Relaxed surfaces of Sr2Ta2O7 (Fd-3m)

Miller indices refer to the conventional cell with roughly a = 10.6 Å. A slab's termination, or an adsorbate's site, needn't be the most stable one. Unless it was free, the lattice is the bulk crystal's, which may come from another functional.

A (100) slab (28 O, 8 Sr and 8 Ta atoms), relaxed in r2SCAN with the first 17 atoms held:
44
Lattice="7.5233 0 0 0 7.5233 0 0 0 26.0395" pbc="T T F"
O 5.642 0 11.028
Sr 1.881 1.881 11.69
Ta 5.642 1.881 11.69
Sr 1.881 5.642 11.69
Ta 5.642 5.642 11.69
O 5.642 3.762 12.352
O 4.234 1.409 13.02
O 7.051 1.409 13.02
O 1.881 3.762 13.02
O 4.234 6.115 13.02
O 7.051 6.115 13.02
O 1.881 0 13.687
Ta 0 0 14.35
Ta 3.762 0 14.35
Sr 0 3.762 14.35
Sr 3.762 3.762 14.35
O 5.642 0 15.012
O 0.138 4.749 7.681
O 0.165 1.742 7.765
O 3.498 5.479 8.005
O 5.341 3.271 8.436
Sr 0.305 6.939 8.63
Ta 7.366 3.265 8.676
Sr 3.943 0.113 9.13
Ta 3.723 4.048 9.075
O 1.928 3.442 9.403
O 1.972 7.466 10.202
O 6.961 5.233 10.434
O 4.174 2.283 10.544
O 7.073 2.363 10.533
O 4.085 5.194 10.567
O 3.431 1.535 15.655
O 0.327 5.984 15.652
O 0.452 1.344 15.829
O 3.308 6.175 15.841
O 5.643 3.761 15.956
O 1.877 3.76 16.739
Sr 5.666 1.797 16.93
Sr 5.618 5.723 16.935
Ta 1.521 5.713 17.047
Ta 2.24 1.809 17.051
O 1.873 0.003 17.689
O 3.552 2.095 18.253
O 0.211 5.427 18.253
